Relaxed structures from a DFT study of an adlayer of atomic F on Co/Si-terminated CoSi(100)

They can include metastable forms and reference structures, such as a clean host or a free molecule. Learned potentials proposed many of the starting structures, and made any amorphous part.

A slab (Co48FSi48), relaxed in rev-vdW-DF2 with the first 48 atoms held:
97
Lattice="12.4992 0 0 -3.1248 9.3744 0 0 0 22.5" pbc="T T F"
Co 0 2.219 6
Co 6.25 2.219 6
Co 3.125 5.344 6
Co 9.374 5.344 6
Co 0 8.469 6
Co 6.25 8.469 6
Si 0.983 0 6.055
Si 7.232 0 6.055
Si 4.107 3.125 6.055
Si 10.357 3.125 6.055
Si 0.983 6.25 6.055
Si 7.232 6.25 6.055
Si 4.687 0.58 6.874
Si 10.937 0.58 6.874
Co 2.468 1.562 6.929
Co 8.718 1.562 6.929
Si 1.562 3.704 6.874
Si 7.812 3.704 6.874
Co -0.657 4.687 6.929
Co 5.593 4.687 6.929
Si -1.562 6.829 6.874
Si 4.687 6.829 6.874
Co 2.468 7.812 6.929
Co 8.718 7.812 6.929
Co 4.687 2.468 8.21
Co 10.937 2.468 8.21
Co 1.562 5.593 8.21
Co 7.812 5.593 8.21
Co -1.562 8.718 8.21
Co 4.687 8.718 8.21
Si 0.58 1.562 8.264
Si 6.829 1.562 8.264
Si 3.704 4.687 8.264
Si 9.954 4.687 8.264
Si 0.58 7.812 8.264
Si 6.829 7.812 8.264
Co 5.344 0 9.139
Co 11.594 0 9.139
Si 3.125 0.983 9.084
Si 9.374 0.983 9.084
Co 2.219 3.125 9.139
Co 8.469 3.125 9.139
Si 0 4.107 9.084
Si 6.25 4.107 9.084
Co -0.906 6.25 9.139
Co 5.344 6.25 9.139
Si 3.125 7.232 9.084
Si 9.374 7.232 9.084
Co 0.012 2.215 10.428
Co 6.261 2.218 10.427
Co 3.141 5.343 10.425
Co 9.389 5.349 10.428
Co 0.01 8.466 10.425
Co 6.26 8.466 10.426
Si 7.232 0.001 10.491
Si 4.108 3.122 10.493
Si 10.358 3.126 10.49
Si 0.985 6.249 10.492
Si 7.236 6.253 10.492
Si -2.148 9.362 10.508
Si 4.693 0.57 11.301
Si 10.942 0.58 11.292
Co 2.483 1.528 11.313
Co 8.73 1.545 11.305
Si 1.577 3.691 11.299
Si 7.817 3.7 11.302
Co -0.633 4.655 11.306
Co 5.608 4.664 11.309
Si -1.551 6.816 11.302
Si 4.696 6.823 11.304
Co 2.485 7.787 11.31
Co 8.741 7.772 11.348
Co 4.732 2.486 12.612
Co 10.982 2.52 12.61
Co 1.626 5.611 12.603
Co 7.862 5.611 12.598
Co -1.532 8.709 12.631
Co 4.731 8.748 12.61
Si 0.613 1.543 12.849
Si 6.859 1.552 12.844
Si 3.745 4.669 12.844
Si 9.976 4.701 12.844
Si 0.612 7.798 12.843
Si 6.851 7.797 12.811
Si 9.47 0.959 13.449
Co 2.225 3.068 13.401
Co 8.463 3.082 13.409
Co -0.863 6.181 13.375
Co 5.342 6.204 13.413
Co 2.215 9.325 13.405
Co 8.446 9.36 13.355
Si 3.215 0.931 13.467
Si 0.117 4.06 13.456
Si 6.347 4.079 13.466
Si 3.227 7.2 13.47
Si 9.509 7.169 13.626
F 9.126 7.117 15.225

A slab (Co48FSi48), relaxed in rev-vdW-DF2 with the first 48 atoms held:
97
Lattice="12.4992 0 0 -3.1248 9.3744 0 0 0 22.5" pbc="T T F"
Co 0 2.219 6
Co 6.25 2.219 6
Co 3.125 5.344 6
Co 9.374 5.344 6
Co 0 8.469 6
Co 6.25 8.469 6
Si 0.983 0 6.055
Si 7.232 0 6.055
Si 4.107 3.125 6.055
Si 10.357 3.125 6.055
Si 0.983 6.25 6.055
Si 7.232 6.25 6.055
Si 4.687 0.58 6.874
Si 10.937 0.58 6.874
Co 2.468 1.562 6.929
Co 8.718 1.562 6.929
Si 1.562 3.704 6.874
Si 7.812 3.704 6.874
Co -0.657 4.687 6.929
Co 5.593 4.687 6.929
Si -1.562 6.829 6.874
Si 4.687 6.829 6.874
Co 2.468 7.812 6.929
Co 8.718 7.812 6.929
Co 4.687 2.468 8.21
Co 10.937 2.468 8.21
Co 1.562 5.593 8.21
Co 7.812 5.593 8.21
Co -1.562 8.718 8.21
Co 4.687 8.718 8.21
Si 0.58 1.562 8.264
Si 6.829 1.562 8.264
Si 3.704 4.687 8.264
Si 9.954 4.687 8.264
Si 0.58 7.812 8.264
Si 6.829 7.812 8.264
Co 5.344 0 9.139
Co 11.594 0 9.139
Si 3.125 0.983 9.084
Si 9.374 0.983 9.084
Co 2.219 3.125 9.139
Co 8.469 3.125 9.139
Si 0 4.107 9.084
Si 6.25 4.107 9.084
Co -0.906 6.25 9.139
Co 5.344 6.25 9.139
Si 3.125 7.232 9.084
Si 9.374 7.232 9.084
Co 0.016 2.224 10.428
Co 6.266 2.218 10.426
Co 3.135 5.341 10.425
Co 9.386 5.342 10.426
Co 0.012 8.464 10.428
Co 6.261 8.468 10.427
Si 0.983 0.001 10.49
Si 4.11 3.124 10.492
Si 10.361 3.127 10.492
Si 0.977 6.237 10.508
Si 7.232 6.25 10.492
Si 4.108 9.372 10.494
Si 4.703 0.565 11.299
Si 10.943 0.576 11.302
Co 2.493 1.529 11.306
Co 8.733 1.539 11.309
Si 1.574 3.69 11.301
Si 7.821 3.698 11.304
Co -0.635 4.647 11.347
Co 5.61 4.662 11.311
Si -1.557 6.829 11.291
Si 4.694 6.819 11.302
Co 2.483 7.777 11.313
Co 8.73 7.794 11.306
Co 4.752 2.485 12.603
Co 10.988 2.486 12.6
Co 1.592 5.583 12.632
Co 7.856 5.622 12.611
Co 4.732 8.735 12.613
Co -1.517 8.768 12.611
Si 6.87 1.543 12.844
Si 0.602 1.575 12.846
Si 3.735 4.673 12.841
Si 9.978 4.671 12.815
Si 0.614 7.792 12.85
Si 6.859 7.8 12.845
Co 2.263 3.054 13.373
Co 8.466 3.077 13.412
Co -0.928 6.235 13.353
Co 5.339 6.198 13.405
Si 9.47 7.207 13.45
Co 2.225 9.317 13.401
Co 8.461 9.331 13.409
Si 3.242 0.933 13.455
Si 9.472 0.954 13.466
Si 6.351 4.074 13.471
Si 3.214 7.18 13.468
Si 0.134 4.043 13.625
F -0.237 3.988 15.225

A slab (Co48FSi48), relaxed in rev-vdW-DF2 with the first 48 atoms held:
97
Lattice="12.4992 0 0 -3.1248 9.3744 0 0 0 22.5" pbc="T T F"
Co 0 2.219 6
Co 6.25 2.219 6
Co 3.125 5.344 6
Co 9.374 5.344 6
Co 0 8.469 6
Co 6.25 8.469 6
Si 0.983 0 6.055
Si 7.232 0 6.055
Si 4.107 3.125 6.055
Si 10.357 3.125 6.055
Si 0.983 6.25 6.055
Si 7.232 6.25 6.055
Si 4.687 0.58 6.874
Si 10.937 0.58 6.874
Co 2.468 1.562 6.929
Co 8.718 1.562 6.929
Si 1.562 3.704 6.874
Si 7.812 3.704 6.874
Co -0.657 4.687 6.929
Co 5.593 4.687 6.929
Si -1.562 6.829 6.874
Si 4.687 6.829 6.874
Co 2.468 7.812 6.929
Co 8.718 7.812 6.929
Co 4.687 2.468 8.21
Co 10.937 2.468 8.21
Co 1.562 5.593 8.21
Co 7.812 5.593 8.21
Co -1.562 8.718 8.21
Co 4.687 8.718 8.21
Si 0.58 1.562 8.264
Si 6.829 1.562 8.264
Si 3.704 4.687 8.264
Si 9.954 4.687 8.264
Si 0.58 7.812 8.264
Si 6.829 7.812 8.264
Co 5.344 0 9.139
Co 11.594 0 9.139
Si 3.125 0.983 9.084
Si 9.374 0.983 9.084
Co 2.219 3.125 9.139
Co 8.469 3.125 9.139
Si 0 4.107 9.084
Si 6.25 4.107 9.084
Co -0.906 6.25 9.139
Co 5.344 6.25 9.139
Si 3.125 7.232 9.084
Si 9.374 7.232 9.084
Co 0.011 2.213 10.43
Co 6.257 2.218 10.425
Co 3.122 5.338 10.436
Co 9.396 5.349 10.429
Co 0.004 8.479 10.38
Co 6.263 8.466 10.425
Si 7.231 0.002 10.49
Si 4.106 3.114 10.495
Si 10.357 3.121 10.489
Si 7.236 6.248 10.49
Si 0.969 6.286 10.543
Si -2.14 9.36 10.518
Si 4.673 0.522 11.319
Si 10.943 0.567 11.306
Co 2.479 1.52 11.321
Co 8.733 1.536 11.307
Si 1.569 3.703 11.307
Si 7.819 3.696 11.301
Co -0.64 4.65 11.307
Co 5.608 4.659 11.312
Si 4.694 6.818 11.295
Si -1.519 6.853 11.294
Co 2.504 7.788 11.295
Co 8.74 7.79 11.313
Co 4.737 2.48 12.605
Co 10.983 2.482 12.61
Co 1.602 5.642 12.649
Co 7.852 5.615 12.608
Co 4.732 8.737 12.6
Co -1.491 8.723 12.68
Si 0.607 1.526 12.843
Si 6.87 1.556 12.846
Si 3.727 4.665 12.833
Si 9.975 4.663 12.83
Si 6.85 7.791 12.832
Co -0.903 6.18 13.335
Si 3.246 0.925 13.446
Co 2.219 3.059 13.401
Co 8.466 3.078 13.407
Co 5.327 6.197 13.405
Si 3.202 7.202 13.437
Si 9.475 7.175 13.45
Co 2.235 9.322 13.387
Co 8.456 9.312 13.412
Si 9.467 0.948 13.472
Si 0.104 4.048 13.45
Si 6.346 4.07 13.471
Si 0.592 7.786 13.835
F 0.539 7.718 15.482

A slab (Co48F3Si48), relaxed in rev-vdW-DF2 with the first 48 atoms held:
99
Lattice="12.4992 0 0 -3.1248 9.3744 0 0 0 22.5" pbc="T T F"
Co 0 2.219 6
Co 6.25 2.219 6
Co 3.125 5.344 6
Co 9.374 5.344 6
Co 0 8.469 6
Co 6.25 8.469 6
Si 0.983 0 6.055
Si 7.232 0 6.055
Si 4.107 3.125 6.055
Si 10.357 3.125 6.055
Si 0.983 6.25 6.055
Si 7.232 6.25 6.055
Si 4.687 0.58 6.874
Si 10.937 0.58 6.874
Co 2.468 1.562 6.929
Co 8.718 1.562 6.929
Si 1.562 3.704 6.874
Si 7.812 3.704 6.874
Co -0.657 4.687 6.929
Co 5.593 4.687 6.929
Si -1.562 6.829 6.874
Si 4.687 6.829 6.874
Co 2.468 7.812 6.929
Co 8.718 7.812 6.929
Co 4.687 2.468 8.21
Co 10.937 2.468 8.21
Co 1.562 5.593 8.21
Co 7.812 5.593 8.21
Co -1.562 8.718 8.21
Co 4.687 8.718 8.21
Si 0.58 1.562 8.264
Si 6.829 1.562 8.264
Si 3.704 4.687 8.264
Si 9.954 4.687 8.264
Si 0.58 7.812 8.264
Si 6.829 7.812 8.264
Co 5.344 0 9.139
Co 11.594 0 9.139
Si 3.125 0.983 9.084
Si 9.374 0.983 9.084
Co 2.219 3.125 9.139
Co 8.469 3.125 9.139
Si 0 4.107 9.084
Si 6.25 4.107 9.084
Co -0.906 6.25 9.139
Co 5.344 6.25 9.139
Si 3.125 7.232 9.084
Si 9.374 7.232 9.084
Co 0.013 2.225 10.425
Co 6.266 2.216 10.426
Co 3.138 5.35 10.424
Co 9.39 5.341 10.426
Co 0.016 8.466 10.426
Co 6.262 8.475 10.425
Si 0.984 0.003 10.487
Si 4.109 3.128 10.488
Si 10.356 3.115 10.506
Si 0.981 6.239 10.506
Si 7.233 6.252 10.487
Si 4.106 9.364 10.506
Si 4.705 0.577 11.289
Si 10.944 0.566 11.301
Co 2.487 1.537 11.297
Si 1.57 3.691 11.301
Si 7.829 3.702 11.289
Co -0.639 4.64 11.35
Co 5.612 4.661 11.297
Si -1.545 6.827 11.289
Si 4.695 6.816 11.301
Co 2.486 7.765 11.349
Co 8.736 7.786 11.297
Co 8.736 1.515 11.35
Co 4.748 2.524 12.601
Co 10.967 2.45 12.607
Co 1.593 5.575 12.607
Co 7.873 5.649 12.601
Co 4.718 8.7 12.607
Co -1.501 8.774 12.601
Si 6.868 1.544 12.824
Si 9.993 4.669 12.824
Si 0.619 7.793 12.824
Si 0.601 1.59 12.856
Si 3.726 4.715 12.857
Si 6.851 7.839 12.856
Si 3.244 0.951 13.429
Co 2.265 3.064 13.374
Co 8.462 3.111 13.357
Si 6.368 4.077 13.429
Co -0.913 6.236 13.357
Co 5.389 6.189 13.374
Si 9.493 7.201 13.429
Co 8.514 9.313 13.374
Co 2.212 9.36 13.357
Si 9.506 0.914 13.626
Si 0.132 4.039 13.626
Si 3.258 7.164 13.627
F 9.134 0.889 15.223
F -0.24 4.014 15.223
F 2.884 7.14 15.223

A slab (Co48F3Si48), relaxed in rev-vdW-DF2 with the first 48 atoms held:
99
Lattice="12.4992 0 0 -3.1248 9.3744 0 0 0 22.5" pbc="T T F"
Co 0 2.219 6
Co 6.25 2.219 6
Co 3.125 5.344 6
Co 9.374 5.344 6
Co 0 8.469 6
Co 6.25 8.469 6
Si 0.983 0 6.055
Si 7.232 0 6.055
Si 4.107 3.125 6.055
Si 10.357 3.125 6.055
Si 0.983 6.25 6.055
Si 7.232 6.25 6.055
Si 4.687 0.58 6.874
Si 10.937 0.58 6.874
Co 2.468 1.562 6.929
Co 8.718 1.562 6.929
Si 1.562 3.704 6.874
Si 7.812 3.704 6.874
Co -0.657 4.687 6.929
Co 5.593 4.687 6.929
Si -1.562 6.829 6.874
Si 4.687 6.829 6.874
Co 2.468 7.812 6.929
Co 8.718 7.812 6.929
Co 4.687 2.468 8.21
Co 10.937 2.468 8.21
Co 1.562 5.593 8.21
Co 7.812 5.593 8.21
Co -1.562 8.718 8.21
Co 4.687 8.718 8.21
Si 0.58 1.562 8.264
Si 6.829 1.562 8.264
Si 3.704 4.687 8.264
Si 9.954 4.687 8.264
Si 0.58 7.812 8.264
Si 6.829 7.812 8.264
Co 5.344 0 9.139
Co 11.594 0 9.139
Si 3.125 0.983 9.084
Si 9.374 0.983 9.084
Co 2.219 3.125 9.139
Co 8.469 3.125 9.139
Si 0 4.107 9.084
Si 6.25 4.107 9.084
Co -0.906 6.25 9.139
Co 5.344 6.25 9.139
Si 3.125 7.232 9.084
Si 9.374 7.232 9.084
Co 0.013 2.225 10.425
Co 6.266 2.217 10.426
Co 3.138 5.35 10.425
Co 9.391 5.342 10.426
Co 0.016 8.466 10.426
Co 6.263 8.475 10.425
Si 0.984 0.003 10.487
Si 4.109 3.128 10.487
Si 10.356 3.115 10.505
Si 0.982 6.24 10.505
Si 7.233 6.253 10.487
Si 4.106 9.364 10.505
Si 4.705 0.577 11.289
Si 10.945 0.566 11.301
Co 2.487 1.537 11.297
Co 8.736 1.515 11.35
Si 1.571 3.691 11.301
Si 7.83 3.702 11.289
Co -0.638 4.64 11.35
Co 5.612 4.662 11.297
Si -1.545 6.827 11.289
Si 4.695 6.816 11.301
Co 2.486 7.765 11.35
Co 8.737 7.786 11.297
Co 4.748 2.525 12.602
Co 10.967 2.451 12.607
Co 1.593 5.575 12.607
Co 7.873 5.65 12.602
Co 4.718 8.7 12.607
Co -1.502 8.775 12.601
Si 6.868 1.546 12.822
Si 9.993 4.671 12.822
Si 0.618 7.796 12.822
Si 0.601 1.59 12.855
Si 3.726 4.715 12.856
Si 6.851 7.84 12.856
Si 3.244 0.951 13.429
Co 2.265 3.064 13.375
Co 8.463 3.112 13.356
Si 6.369 4.077 13.429
Co -0.911 6.236 13.355
Co 5.389 6.189 13.374
Si 9.494 7.202 13.429
Co 8.514 9.314 13.374
Co 2.213 9.361 13.356
Si 9.508 0.916 13.627
Si 0.134 4.041 13.627
Si 3.258 7.166 13.628
F 9.129 0.885 15.222
F -0.244 4.009 15.223
F 2.879 7.134 15.223

A slab (Co48F3Si48), relaxed in rev-vdW-DF2 with the first 48 atoms held:
99
Lattice="12.4992 0 0 -3.1248 9.3744 0 0 0 22.5" pbc="T T F"
Co 0 2.219 6
Co 6.25 2.219 6
Co 3.125 5.344 6
Co 9.374 5.344 6
Co 0 8.469 6
Co 6.25 8.469 6
Si 0.983 0 6.055
Si 7.232 0 6.055
Si 4.107 3.125 6.055
Si 10.357 3.125 6.055
Si 0.983 6.25 6.055
Si 7.232 6.25 6.055
Si 4.687 0.58 6.874
Si 10.937 0.58 6.874
Co 2.468 1.562 6.929
Co 8.718 1.562 6.929
Si 1.562 3.704 6.874
Si 7.812 3.704 6.874
Co -0.657 4.687 6.929
Co 5.593 4.687 6.929
Si -1.562 6.829 6.874
Si 4.687 6.829 6.874
Co 2.468 7.812 6.929
Co 8.718 7.812 6.929
Co 4.687 2.468 8.21
Co 10.937 2.468 8.21
Co 1.562 5.593 8.21
Co 7.812 5.593 8.21
Co -1.562 8.718 8.21
Co 4.687 8.718 8.21
Si 0.58 1.562 8.264
Si 6.829 1.562 8.264
Si 3.704 4.687 8.264
Si 9.954 4.687 8.264
Si 0.58 7.812 8.264
Si 6.829 7.812 8.264
Co 5.344 0 9.139
Co 11.594 0 9.139
Si 3.125 0.983 9.084
Si 9.374 0.983 9.084
Co 2.219 3.125 9.139
Co 8.469 3.125 9.139
Si 0 4.107 9.084
Si 6.25 4.107 9.084
Co -0.906 6.25 9.139
Co 5.344 6.25 9.139
Si 3.125 7.232 9.084
Si 9.374 7.232 9.084
Co 0.011 2.217 10.425
Co 6.259 2.218 10.424
Co 3.14 5.342 10.426
Co 9.388 5.346 10.427
Co 0.017 8.476 10.425
Co 6.268 8.476 10.425
Si 7.237 0.005 10.49
Si 4.102 3.112 10.506
Si 10.351 3.115 10.503
Si 0.983 6.25 10.489
Si 7.237 6.253 10.489
Si -2.143 9.367 10.505
Si 4.699 0.566 11.303
Si 10.95 0.576 11.293
Co 2.49 1.514 11.349
Co 8.739 1.526 11.346
Si 1.577 3.7 11.288
Si 7.819 3.706 11.29
Co -0.64 4.654 11.302
Co 5.603 4.661 11.304
Si -1.55 6.812 11.3
Si 4.704 6.821 11.296
Co 2.488 7.781 11.3
Co 8.743 7.766 11.334
Co 4.715 2.462 12.627
Co 10.965 2.496 12.624
Co 1.624 5.64 12.604
Co 7.857 5.637 12.595
Co -1.514 8.7 12.599
Co 4.751 8.734 12.586
Si 0.611 1.555 12.825
Si 6.855 1.556 12.818
Si 6.86 7.828 12.825
Si 3.75 4.672 12.856
Si 9.977 4.71 12.856
Si 0.61 7.831 12.853
Co 2.21 3.11 13.35
Co 8.505 9.342 13.328
Co 8.453 3.117 13.352
Si 0.106 4.057 13.431
Si 6.344 4.07 13.44
Co -0.856 6.184 13.374
Co 5.357 6.203 13.4
Si 3.246 7.192 13.442
Co 2.268 9.309 13.377
Si 3.255 0.911 13.624
Si 9.523 0.934 13.611
Si 9.522 7.181 13.626
F 2.892 0.885 15.223
F 9.124 0.873 15.201
F 9.144 7.111 15.22

A slab (Co48F6Si48), relaxed in rev-vdW-DF2 with the first 48 atoms held:
102
Lattice="12.4992 0 0 -3.1248 9.3744 0 0 0 22.5" pbc="T T F"
Co 0 2.219 6
Co 6.25 2.219 6
Co 3.125 5.344 6
Co 9.374 5.344 6
Co 0 8.469 6
Co 6.25 8.469 6
Si 0.983 0 6.055
Si 7.232 0 6.055
Si 4.107 3.125 6.055
Si 10.357 3.125 6.055
Si 0.983 6.25 6.055
Si 7.232 6.25 6.055
Si 4.687 0.58 6.874
Si 10.937 0.58 6.874
Co 2.468 1.562 6.929
Co 8.718 1.562 6.929
Si 1.562 3.704 6.874
Si 7.812 3.704 6.874
Co -0.657 4.687 6.929
Co 5.593 4.687 6.929
Si -1.562 6.829 6.874
Si 4.687 6.829 6.874
Co 2.468 7.812 6.929
Co 8.718 7.812 6.929
Co 4.687 2.468 8.21
Co 10.937 2.468 8.21
Co 1.562 5.593 8.21
Co 7.812 5.593 8.21
Co -1.562 8.718 8.21
Co 4.687 8.718 8.21
Si 0.58 1.562 8.264
Si 6.829 1.562 8.264
Si 3.704 4.687 8.264
Si 9.954 4.687 8.264
Si 0.58 7.812 8.264
Si 6.829 7.812 8.264
Co 5.344 0 9.139
Co 11.594 0 9.139
Si 3.125 0.983 9.084
Si 9.374 0.983 9.084
Co 2.219 3.125 9.139
Co 8.469 3.125 9.139
Si 0 4.107 9.084
Si 6.25 4.107 9.084
Co -0.906 6.25 9.139
Co 5.344 6.25 9.139
Si 3.125 7.232 9.084
Si 9.374 7.232 9.084
Co 0.019 2.228 10.418
Co 6.269 2.227 10.418
Co 3.144 5.352 10.418
Co 9.393 5.352 10.418
Co 0.019 8.477 10.418
Co 6.269 8.477 10.418
Si 4.106 3.119 10.501
Si 10.356 3.119 10.501
Si 0.981 6.244 10.501
Si 7.231 6.244 10.501
Si -2.144 9.369 10.501
Si 4.106 9.369 10.501
Si 4.702 0.571 11.294
Si 10.952 0.571 11.294
Co 2.489 1.513 11.332
Co 8.738 1.513 11.332
Si 1.577 3.696 11.294
Si 7.827 3.696 11.294
Co -0.636 4.638 11.332
Co 5.614 4.638 11.332
Si -1.547 6.82 11.294
Si 4.702 6.82 11.294
Co 2.489 7.762 11.332
Co 8.738 7.762 11.333
Co 4.736 2.484 12.584
Co 10.986 2.483 12.584
Co 1.612 5.608 12.584
Co 7.861 5.608 12.584
Co -1.513 8.733 12.584
Co 4.736 8.733 12.584
Si 0.615 1.602 12.839
Si 6.865 1.602 12.839
Si 3.74 4.726 12.84
Si 9.99 4.726 12.84
Si 0.615 7.851 12.839
Si 6.865 7.851 12.839
Co 2.276 3.098 13.321
Co 8.525 3.098 13.321
Co -0.849 6.223 13.321
Co 5.4 6.223 13.321
Co 2.276 9.348 13.321
Co 8.525 9.348 13.321
Si 3.29 0.939 13.624
Si 9.539 0.939 13.623
Si 0.165 4.064 13.624
Si 6.414 4.064 13.624
Si 3.29 7.189 13.623
Si 9.54 7.189 13.623
F 2.902 0.871 15.208
F 9.151 0.872 15.207
F -0.223 3.995 15.208
F 6.027 3.995 15.208
F 2.901 7.122 15.207
F 9.151 7.122 15.207

A slab (Co48F6Si48), relaxed in rev-vdW-DF2 with the first 48 atoms held:
102
Lattice="12.4992 0 0 -3.1248 9.3744 0 0 0 22.5" pbc="T T F"
Co 0 2.219 6
Co 6.25 2.219 6
Co 3.125 5.344 6
Co 9.374 5.344 6
Co 0 8.469 6
Co 6.25 8.469 6
Si 0.983 0 6.055
Si 7.232 0 6.055
Si 4.107 3.125 6.055
Si 10.357 3.125 6.055
Si 0.983 6.25 6.055
Si 7.232 6.25 6.055
Si 4.687 0.58 6.874
Si 10.937 0.58 6.874
Co 2.468 1.562 6.929
Co 8.718 1.562 6.929
Si 1.562 3.704 6.874
Si 7.812 3.704 6.874
Co -0.657 4.687 6.929
Co 5.593 4.687 6.929
Si -1.562 6.829 6.874
Si 4.687 6.829 6.874
Co 2.468 7.812 6.929
Co 8.718 7.812 6.929
Co 4.687 2.468 8.21
Co 10.937 2.468 8.21
Co 1.562 5.593 8.21
Co 7.812 5.593 8.21
Co -1.562 8.718 8.21
Co 4.687 8.718 8.21
Si 0.58 1.562 8.264
Si 6.829 1.562 8.264
Si 3.704 4.687 8.264
Si 9.954 4.687 8.264
Si 0.58 7.812 8.264
Si 6.829 7.812 8.264
Co 5.344 0 9.139
Co 11.594 0 9.139
Si 3.125 0.983 9.084
Si 9.374 0.983 9.084
Co 2.219 3.125 9.139
Co 8.469 3.125 9.139
Si 0 4.107 9.084
Si 6.25 4.107 9.084
Co -0.906 6.25 9.139
Co 5.344 6.25 9.139
Si 3.125 7.232 9.084
Si 9.374 7.232 9.084
Co 0.019 2.228 10.418
Co 6.269 2.228 10.418
Co 3.144 5.352 10.418
Co 9.393 5.353 10.418
Co 0.019 8.477 10.417
Co 6.269 8.477 10.418
Si 4.106 3.119 10.501
Si 10.356 3.119 10.501
Si 0.981 6.244 10.501
Si 7.231 6.244 10.501
Si -2.144 9.369 10.501
Si 4.106 9.369 10.501
Si 4.702 0.571 11.294
Si 10.952 0.571 11.294
Co 2.489 1.513 11.332
Co 8.738 1.513 11.332
Si 1.577 3.696 11.294
Si 7.827 3.696 11.294
Co -0.636 4.638 11.332
Co 5.614 4.638 11.332
Si -1.547 6.821 11.294
Si 4.702 6.821 11.294
Co 2.489 7.763 11.332
Co 8.738 7.763 11.333
Co 4.736 2.484 12.584
Co 10.986 2.484 12.583
Co 1.612 5.609 12.584
Co 7.861 5.608 12.583
Co -1.513 8.733 12.584
Co 4.736 8.733 12.584
Si 0.615 1.602 12.839
Si 6.865 1.602 12.84
Si 3.74 4.727 12.84
Si 9.989 4.727 12.839
Si 0.615 7.851 12.84
Si 6.865 7.852 12.84
Co 2.275 3.098 13.322
Co 8.525 3.098 13.321
Co -0.849 6.223 13.321
Co 5.4 6.223 13.321
Co 2.276 9.348 13.321
Co 8.525 9.348 13.321
Si 3.29 0.939 13.623
Si 9.539 0.94 13.623
Si 0.165 4.064 13.624
Si 6.414 4.064 13.623
Si 3.289 7.189 13.623
Si 9.539 7.189 13.623
F 2.901 0.871 15.207
F 9.151 0.871 15.207
F -0.226 3.998 15.208
F 6.026 3.997 15.207
F 2.901 7.121 15.207
F 9.15 7.121 15.207

A slab (Co48F6Si48), relaxed in rev-vdW-DF2 with the first 48 atoms held:
102
Lattice="12.4992 0 0 -3.1248 9.3744 0 0 0 22.5" pbc="T T F"
Co 0 2.219 6
Co 6.25 2.219 6
Co 3.125 5.344 6
Co 9.374 5.344 6
Co 0 8.469 6
Co 6.25 8.469 6
Si 0.983 0 6.055
Si 7.232 0 6.055
Si 4.107 3.125 6.055
Si 10.357 3.125 6.055
Si 0.983 6.25 6.055
Si 7.232 6.25 6.055
Si 4.687 0.58 6.874
Si 10.937 0.58 6.874
Co 2.468 1.562 6.929
Co 8.718 1.562 6.929
Si 1.562 3.704 6.874
Si 7.812 3.704 6.874
Co -0.657 4.687 6.929
Co 5.593 4.687 6.929
Si -1.562 6.829 6.874
Si 4.687 6.829 6.874
Co 2.468 7.812 6.929
Co 8.718 7.812 6.929
Co 4.687 2.468 8.21
Co 10.937 2.468 8.21
Co 1.562 5.593 8.21
Co 7.812 5.593 8.21
Co -1.562 8.718 8.21
Co 4.687 8.718 8.21
Si 0.58 1.562 8.264
Si 6.829 1.562 8.264
Si 3.704 4.687 8.264
Si 9.954 4.687 8.264
Si 0.58 7.812 8.264
Si 6.829 7.812 8.264
Co 5.344 0 9.139
Co 11.594 0 9.139
Si 3.125 0.983 9.084
Si 9.374 0.983 9.084
Co 2.219 3.125 9.139
Co 8.469 3.125 9.139
Si 0 4.107 9.084
Si 6.25 4.107 9.084
Co -0.906 6.25 9.139
Co 5.344 6.25 9.139
Si 3.125 7.232 9.084
Si 9.374 7.232 9.084
Co 0.022 2.232 10.421
Co 6.251 2.22 10.429
Co 3.13 5.359 10.369
Co 9.393 5.351 10.419
Co 0.017 8.475 10.421
Co 6.263 8.479 10.417
Si 10.359 3.121 10.499
Si 4.085 3.152 10.549
Si 0.983 6.231 10.54
Si 7.231 6.26 10.486
Si -2.144 9.371 10.496
Si 4.103 9.357 10.504
Si 4.699 0.584 11.295
Si 10.948 0.575 11.29
Co 2.489 1.504 11.337
Co 8.733 1.515 11.346
Si 1.59 3.743 11.268
Si 7.829 3.705 11.281
Co -0.626 4.641 11.334
Co 5.621 4.661 11.282
Si -1.548 6.817 11.293
Si 4.662 6.756 11.328
Co 8.737 7.769 11.325
Co 2.482 7.74 11.367
Co 4.726 2.531 12.642
Co 10.967 2.487 12.589
Co 7.872 5.64 12.57
Co -1.521 8.727 12.578
Co 4.735 8.686 12.574
Co 1.664 5.601 12.676
Si 0.6 1.602 12.836
Si 6.864 1.568 12.815
Si 9.989 4.715 12.833
Si 0.602 7.85 12.834
Si 6.863 7.849 12.842
Co 2.266 3.11 13.236
Co 8.467 3.121 13.344
Co -0.845 6.21 13.322
Co 8.517 9.349 13.319
Co 2.258 9.36 13.318
Si 6.355 4.078 13.403
Co 5.395 6.186 13.369
Si 3.275 0.929 13.611
Si 9.534 0.938 13.613
Si 0.162 4.052 13.627
Si 3.29 7.178 13.62
Si 9.543 7.194 13.619
Si 3.76 4.639 13.859
F 2.843 0.906 15.182
F 9.106 0.882 15.188
F -0.206 3.953 15.212
F 9.154 7.109 15.203
F 2.86 7.433 15.185
F 3.776 4.533 15.486
